Relaxed crystal structures

LiClO2 (C2/m), relaxed in r2SCAN+rVV10:
{"group": "C2/m", "cell": {"a": 9.135, "b": 5.885, "c": 4.52, "beta": 104.88}, "sites": [["Li", "4g", 0, 0.2471, 0], ["Cl", "4i", 0.298, 0, 0.3797], ["O", "4i", 0.1257, 0, 0.211], ["O", "4i", 0.3961, 0, 0.14]]}

Li2BrO2(ClO2) (Cm), relaxed in r2SCAN+rVV10:
{"group": "Cm", "cell": {"a": 9.438, "b": 5.919, "c": 4.629, "beta": 106.32}, "sites": [["Li", "4b", 0, 0.246, 0], ["Cl", "2a", 0.3008, 0, 0.3709], ["O", "2a", 0.1351, 0, 0.1838], ["O", "2a", 0.4044, 0, 0.1562], ["Br", "2a", 0.6943, 0, 0.6103], ["O", "2a", 0.8788, 0, 0.8024], ["O", "2a", 0.5986, 0, 0.8789]]}

Li3Br3(ClO2)2 (P2), relaxed in r2SCAN+rVV10:
{"group": "P2", "cell": {"a": 8.166, "b": 4.005, "c": 7.903, "beta": 94.13}, "sites": [["Li", "1a", 0, 0, 0], ["Li", "2e", 0.1478, 0.5018, 0.7675], ["Br", "2e", 0.2015, 0.0068, 0.5769], ["Br", "1d", 0.5, 0.0147, 0.5], ["Cl", "2e", 0.2203, 0.4917, 0.1543], ["O", "2e", 0.1946, 0.2843, 0.9836], ["O", "2e", 0.0608, 0.6977, 0.1869]]}

Li4Br3(ClO2)3 (Pm), relaxed in r2SCAN+rVV10:
{"group": "Pm", "cell": {"a": 9.391, "b": 6.069, "c": 5.996, "beta": 110.52}, "sites": [["Li", "2c", 0.242, 0.238, 0], ["Li", "2c", 0.7391, 0.235, -0.081], ["Cl", "1a", 0.0364, 0, 0.2404], ["O", "1a", 0.1751, 0, 0.1524], ["O", "1a", 0.8847, 0, 0.0201], ["Cl", "1a", 0.4171, 0, 0.6907], ["O", "1a", 0.3376, 0, 0.8822], ["O", "1a", 0.5944, 0, 0.8122], ["Cl", "1b", 0.9511, 0.5, 0.725], ["O", "1b", 0.1113, 0.5, 0.9347], ["O", "1b", 0.8215, 0.5, 0.834], ["Br", "1b", 0.2436, 0.5, 0.5509], ["Br", "1b", 0.4409, 0.5, 0.3656], ["Br", "1b", 0.6677, 0.5, 0.2002]]}

LaBr3(ClO2)2 (P2/m), relaxed in r2SCAN+rVV10:
{"group": "P2/m", "cell": {"a": 8.625, "b": 4.976, "c": 6.287, "beta": 118.17}, "sites": [["La", "1a", 0, 0, 0], ["Br", "2n", 0.1632, 0.5, 0.8499], ["Br", "1e", 0.5, 0.5, 0], ["Cl", "2m", 0.3209, 0, 0.5163], ["O", "2m", 0.3253, 0, 0.2658], ["O", "2m", 0.1178, 0, 0.4347]]}

Li3Br3(ClO2)2 (C2), relaxed in r2SCAN+rVV10:
{"group": "C2", "cell": {"a": 12.748, "b": 4.078, "c": 12.083, "beta": 129.82}, "sites": [["Li", "2a", 0, 0, 0], ["Li", "4c", 0.9722, 0.499, 0.7945], ["Br", "4c", 0.9113, 0.0019, 0.6384], ["Br", "2b", 0, 0.0189, 0.5], ["Cl", "4c", 0.2112, 0.4918, 0.1232], ["O", "4c", 0.1093, 0.2906, 0.9782], ["O", "4c", 0.1309, 0.7026, 0.1574]]}

LiBr(ClO2) (C2/m), relaxed in r2SCAN+D4:
{"group": "C2/m", "cell": {"a": 9.265, "b": 5.969, "c": 7.942, "beta": 116.7}, "sites": [["Li", "4g", 0, 0.2518, 0], ["Cl", "4i", 0.3408, 0, 0.2334], ["O", "4i", 0.1501, 0, 0.1203], ["O", "4i", 0.418, 0, 0.0947], ["Br", "4i", 0.0605, 0, 0.3989]]}

Li2Br3O2(ClO2) (Cm), relaxed in r2SCAN+rVV10:
{"group": "Cm", "cell": {"a": 9.511, "b": 5.94, "c": 7.891, "beta": 115.6}, "sites": [["Li", "4b", 0, 0.2525, 0], ["Cl", "2a", 0.3312, 0, 0.2256], ["O", "2a", 0.1477, 0, 0.1117], ["O", "2a", 0.4101, 0, 0.0883], ["Br", "2a", 0.6583, 0, 0.749], ["O", "2a", 0.8606, 0, 0.8747], ["O", "2a", 0.5813, 0, 0.9091], ["Br", "2a", 0.0517, 0, 0.388], ["Br", "2a", 0.9378, 0, 0.5996]]}

Li2Br3O2(ClO2) (P1), relaxed in r2SCAN+rVV10:
{"group": "P1", "cell": {"a": 5.206, "b": 5.777, "c": 7.387, "alpha": 94.79, "beta": 104.18, "gamma": 115.57}, "sites": [["Li", "1a", 0, 0, 0], ["Li", "1a", 0.4659, 0.5354, 0.0247], ["Br", "1a", 0.0718, 0.834, 0.4155], ["Br", "1a", 0.3976, 0.715, 0.6191], ["Br", "1a", 0.7117, 0.1847, 0.264], ["Cl", "1a", 0.7862, 0.3788, 0.7813], ["O", "1a", 0.0325, 0.3254, 0.91], ["O", "1a", 0.4263, 0.2175, 0.1148], ["O", "1a", 0.7156, 0.91, 0.1496], ["O", "1a", 0.7726, 0.6177, 0.8914]]}

Li2Br3O2(ClO2) (P2), relaxed in r2SCAN+rVV10:
{"group": "P2", "cell": {"a": 11.984, "b": 4.143, "c": 4.267, "beta": 105.9}, "sites": [["Cl", "1a", 0, 0, 0], ["O", "2e", 0.0693, 0.2012, 0.2578], ["O", "2e", 0.077, 0.8013, 0.8727], ["Li", "2e", 0.1855, 0.0307, 0.6553], ["Br", "2e", 0.3019, 0.539, 0.5823], ["Br", "1c", 0.5, 0.5504, 0]]}

Li2Br3O2(ClO2) (P-1), relaxed in r2SCAN+rVV10:
{"group": "P-1", "cell": {"a": 5.175, "b": 4.82, "c": 14.309, "alpha": 88.13, "beta": 90.63, "gamma": 90.48}, "sites": [["Li", "2i", 0.3698, 0.9996, 0.2503], ["Li", "2i", 0.8706, 0.5097, 0.238], ["Br", "2i", 0.8905, 0.0214, 0.3731], ["O", "2i", 0.0687, 0.7937, 0.3058], ["O", "2i", 0.6829, 0.1949, 0.2973], ["Cl", "2i", 0.3826, 0.4914, 0.1277], ["O", "2i", 0.5518, 0.7019, 0.1875], ["O", "2i", 0.191, 0.3245, 0.1928], ["Br", "2i", 0.3532, 0.5878, 0.4428], ["Br", "2i", 0.8493, 0.9136, 0.0541]]}
